Relaxed structures: LiIn2SbTe2

Biaxial strain was applied to LiIn2SbTe2 in the (110) plane. Positive strain is tensile. Indices refer to the conventional cell of the ordered crystal (I-4m2). The atoms and the rest of the lattice relaxed, so that the only stress is the imposed one.

LiIn2SbTe2 (I-4m2), relaxed in HSE06 (our DFT code):
{"group": "I-4m2", "cell": {"a": 4.56, "c": 19.48}, "sites": [["In", "4e", 0, 0, 0.3346], ["Li", "2a", 0, 0, 0], ["Sb", "2c", 0, 0.5, 0.25], ["Te", "4f", 0, 0.5, 0.5795]]}

LiIn2SbTe2 (I-4m2), relaxed in PBEsol+D3(BJ) (GPAW):
{"group": "I-4m2", "cell": {"a": 4.494, "c": 18.658}, "sites": [["In", "4e", 0, 0, 0.3364], ["Li", "2a", 0, 0, 0], ["Sb", "2c", 0, 0.5, 0.25], ["Te", "4f", 0, 0.5, 0.5751]]}

LiIn2SbTe2 (I-4m2), -1.5% biaxial strain in the (110) plane, relaxed in HSE06 (our DFT code):
{"group": "F222", "cell": {"a": 6.353, "b": 6.549, "c": 19.185}, "sites": [["In", "8g", 0, 0, 0.3352], ["Li", "4a", 0, 0, 0], ["Sb", "4d", 0.25, 0.25, 0.75], ["Te", "8h", 0.25, 0.25, 0.0782]]}

LiIn2SbTe2 (I-4m2), -1.5% biaxial strain in the (110) plane, relaxed in PBEsol (our DFT code):
{"group": "F222", "cell": {"a": 6.344, "b": 6.545, "c": 18.829}, "sites": [["In", "8g", 0, 0, 0.336], ["Li", "4a", 0, 0, 0], ["Sb", "4d", 0.25, 0.25, 0.75], ["Te", "8h", 0.25, 0.25, 0.076]]}

LiIn2SbTe2 (I-4m2), -1.5% biaxial strain in the (110) plane, relaxed in r2SCAN (our DFT code):
{"group": "F222", "cell": {"a": 6.376, "b": 6.574, "c": 19.149}, "sites": [["In", "8g", 0, 0, 0.3351], ["Li", "4a", 0, 0, 0], ["Sb", "4d", 0.25, 0.25, 0.75], ["Te", "8h", 0.25, 0.25, 0.078]]}

LiIn2SbTe2 (I-4m2), -1.5% biaxial strain in the (110) plane, relaxed in PBEsol+D3(BJ) (GPAW):
{"group": "F222", "cell": {"a": 6.26, "b": 6.467, "c": 18.38}, "sites": [["In", "8g", 0, 0, 0.3369], ["Li", "4a", 0, 0, 0], ["Sb", "4d", 0.25, 0.25, 0.75], ["Te", "8h", 0.25, 0.25, 0.074]]}

LiIn2SbTe2 (I-4m2), -1.5% biaxial strain in the (110) plane, relaxed in TM (VASP):
{"group": "F222", "cell": {"a": 6.321, "b": 6.534, "c": 18.884}, "sites": [["In", "8g", 0, 0, 0.3362], ["Li", "4a", 0, 0, 0], ["Sb", "4d", 0.25, 0.25, 0.75], ["Te", "8h", 0.25, 0.25, 0.076]]}

LiIn2SbTe2 (I-4m2), -0.75% biaxial strain in the (110) plane, relaxed in HSE06 (our DFT code):
{"group": "F222", "cell": {"a": 6.401, "b": 6.499, "c": 19.331}, "sites": [["In", "8g", 0, 0, 0.3349], ["Li", "4a", 0, 0, 0], ["Sb", "4d", 0.25, 0.25, 0.75], ["Te", "8h", 0.25, 0.25, 0.0788]]}

LiIn2SbTe2 (I-4m2), -0.75% biaxial strain in the (110) plane, relaxed in PBEsol (our DFT code):
{"group": "F222", "cell": {"a": 6.392, "b": 6.493, "c": 18.972}, "sites": [["In", "8g", 0, 0, 0.3358], ["Li", "4a", 0, 0, 0], ["Sb", "4d", 0.25, 0.25, 0.75], ["Te", "8h", 0.25, 0.25, 0.0766]]}

LiIn2SbTe2 (I-4m2), -0.75% biaxial strain in the (110) plane, relaxed in r2SCAN (our DFT code):
{"group": "F222", "cell": {"a": 6.424, "b": 6.524, "c": 19.295}, "sites": [["In", "8g", 0, 0, 0.3349], ["Li", "4a", 0, 0, 0], ["Sb", "4d", 0.25, 0.25, 0.75], ["Te", "8h", 0.25, 0.25, 0.0786]]}

LiIn2SbTe2 (I-4m2), -0.75% biaxial strain in the (110) plane, relaxed in PBEsol+D3(BJ) (GPAW):
{"group": "F222", "cell": {"a": 6.308, "b": 6.412, "c": 18.52}, "sites": [["In", "8g", 0, 0, 0.3367], ["Li", "4a", 0, 0, 0], ["Sb", "4d", 0.25, 0.25, 0.75], ["Te", "8h", 0.25, 0.25, 0.0746]]}

LiIn2SbTe2 (I-4m2), -0.75% biaxial strain in the (110) plane, relaxed in TM (VASP):
{"group": "F222", "cell": {"a": 6.37, "b": 6.479, "c": 19.028}, "sites": [["In", "8g", 0, 0, 0.3358], ["Li", "4a", 0, 0, 0], ["Sb", "4d", 0.25, 0.25, 0.75], ["Te", "8h", 0.25, 0.25, 0.0767]]}

LiIn2SbTe2 (I-4m2), +0.75% biaxial strain in the (110) plane, relaxed in HSE06 (our DFT code):
{"group": "F222", "cell": {"a": 6.399, "b": 6.498, "c": 19.623}, "sites": [["In", "8g", 0, 0, 0.3343], ["Li", "4a", 0, 0, 0], ["Sb", "4c", 0.25, 0.25, 0.25], ["Te", "8h", 0.25, 0.25, 0.5801]]}

LiIn2SbTe2 (I-4m2), +0.75% biaxial strain in the (110) plane, relaxed in PBEsol (our DFT code):
{"group": "F222", "cell": {"a": 6.387, "b": 6.489, "c": 19.259}, "sites": [["In", "8g", 0, 0, 0.3352], ["Li", "4a", 0, 0, 0], ["Sb", "4c", 0.25, 0.25, 0.25], ["Te", "8h", 0.25, 0.25, 0.5779]]}

LiIn2SbTe2 (I-4m2), +0.75% biaxial strain in the (110) plane, relaxed in r2SCAN (our DFT code):
{"group": "F222", "cell": {"a": 6.42, "b": 6.521, "c": 19.586}, "sites": [["In", "8g", 0, 0, 0.3343], ["Li", "4a", 0, 0, 0], ["Sb", "4c", 0.25, 0.25, 0.25], ["Te", "8h", 0.25, 0.25, 0.5798]]}

LiIn2SbTe2 (I-4m2), +0.75% biaxial strain in the (110) plane, relaxed in PBEsol+D3(BJ) (GPAW):
{"group": "F222", "cell": {"a": 6.299, "b": 6.403, "c": 18.8}, "sites": [["In", "8g", 0, 0, 0.3362], ["Li", "4a", 0, 0, 0], ["Sb", "4c", 0.25, 0.25, 0.25], ["Te", "8h", 0.25, 0.25, 0.5757]]}

LiIn2SbTe2 (I-4m2), +0.75% biaxial strain in the (110) plane, relaxed in TM (VASP):
{"group": "F222", "cell": {"a": 6.364, "b": 6.466, "c": 19.316}, "sites": [["In", "8g", 0, 0, 0.335], ["Li", "4a", 0, 0, 0], ["Sb", "4c", 0.25, 0.25, 0.25], ["Te", "8h", 0.25, 0.25, 0.578]]}

LiIn2SbTe2 (I-4m2), +1.5% biaxial strain in the (110) plane, relaxed in HSE06 (our DFT code):
{"group": "F222", "cell": {"a": 6.349, "b": 6.546, "c": 19.769}, "sites": [["In", "8g", 0, 0, 0.3341], ["Li", "4a", 0, 0, 0], ["Sb", "4c", 0.25, 0.25, 0.25], ["Te", "8h", 0.25, 0.25, 0.5807]]}

LiIn2SbTe2 (I-4m2), +1.5% biaxial strain in the (110) plane, relaxed in PBEsol (our DFT code):
{"group": "F222", "cell": {"a": 6.333, "b": 6.537, "c": 19.402}, "sites": [["In", "8g", 0, 0, 0.3349], ["Li", "4a", 0, 0, 0], ["Sb", "4c", 0.25, 0.25, 0.25], ["Te", "8h", 0.25, 0.25, 0.5785]]}

LiIn2SbTe2 (I-4m2), +1.5% biaxial strain in the (110) plane, relaxed in r2SCAN (our DFT code):
{"group": "F222", "cell": {"a": 6.367, "b": 6.57, "c": 19.732}, "sites": [["In", "8g", 0, 0, 0.3341], ["Li", "4a", 0, 0, 0], ["Sb", "4c", 0.25, 0.25, 0.25], ["Te", "8h", 0.25, 0.25, 0.5804]]}

LiIn2SbTe2 (I-4m2), +1.5% biaxial strain in the (110) plane, relaxed in PBEsol+D3(BJ) (GPAW):
{"group": "F222", "cell": {"a": 6.241, "b": 6.451, "c": 18.94}, "sites": [["In", "8g", 0, 0, 0.3359], ["Li", "4a", 0, 0, 0], ["Sb", "4c", 0.25, 0.25, 0.25], ["Te", "8h", 0.25, 0.25, 0.5763]]}

LiIn2SbTe2 (I-4m2), +1.5% biaxial strain in the (110) plane, relaxed in TM (VASP):
{"group": "F222", "cell": {"a": 6.305, "b": 6.514, "c": 19.459}, "sites": [["In", "8g", 0, 0, 0.335], ["Li", "4a", 0, 0, 0], ["Sb", "4c", 0.25, 0.25, 0.25], ["Te", "8h", 0.25, 0.25, 0.5784]]}

LiIn2SbTe2 (I-4m2), +1.5% biaxial strain in the (110) plane, other dimensions held, relaxed in HSE06 (our DFT code):
{"group": "F222", "cell": {"a": 6.45, "b": 6.546, "c": 19.769}, "sites": [["In", "8g", 0, 0, 0.3338], ["Li", "4a", 0, 0, 0], ["Sb", "4c", 0.25, 0.25, 0.25], ["Te", "8h", 0.25, 0.25, 0.5813]]}

LiIn2SbTe2 (I-4m2), +1.5% biaxial strain in the (110) plane, other dimensions held, relaxed in PBEsol (our DFT code):
{"group": "F222", "cell": {"a": 6.44, "b": 6.537, "c": 19.402}, "sites": [["In", "8g", 0, 0, 0.3346], ["Li", "4a", 0, 0, 0], ["Sb", "4c", 0.25, 0.25, 0.25], ["Te", "8h", 0.25, 0.25, 0.5791]]}

LiIn2SbTe2 (I-4m2), +1.5% biaxial strain in the (110) plane, other dimensions held, relaxed in r2SCAN (our DFT code):
{"group": "F222", "cell": {"a": 6.473, "b": 6.57, "c": 19.732}, "sites": [["In", "8g", 0, 0, 0.3337], ["Li", "4a", 0, 0, 0], ["Sb", "4c", 0.25, 0.25, 0.25], ["Te", "8h", 0.25, 0.25, 0.581]]}

LiIn2SbTe2 (I-4m2), +1.5% biaxial strain in the (110) plane, other dimensions held, relaxed in PBEsol+D3(BJ) (GPAW):
{"group": "F222", "cell": {"a": 6.356, "b": 6.451, "c": 18.94}, "sites": [["In", "8g", 0, 0, 0.3356], ["Li", "4a", 0, 0, 0], ["Sb", "4c", 0.25, 0.25, 0.25], ["Te", "8h", 0.25, 0.25, 0.5769]]}

LiIn2SbTe2 (I-4m2), +1.5% biaxial strain in the (110) plane, other dimensions held, relaxed in TM (VASP):
{"group": "F222", "cell": {"a": 6.418, "b": 6.514, "c": 19.459}, "sites": [["In", "8g", 0, 0, 0.3344], ["Li", "4a", 0, 0, 0], ["Sb", "4c", 0.25, 0.25, 0.25], ["Te", "8h", 0.25, 0.25, 0.5792]]}
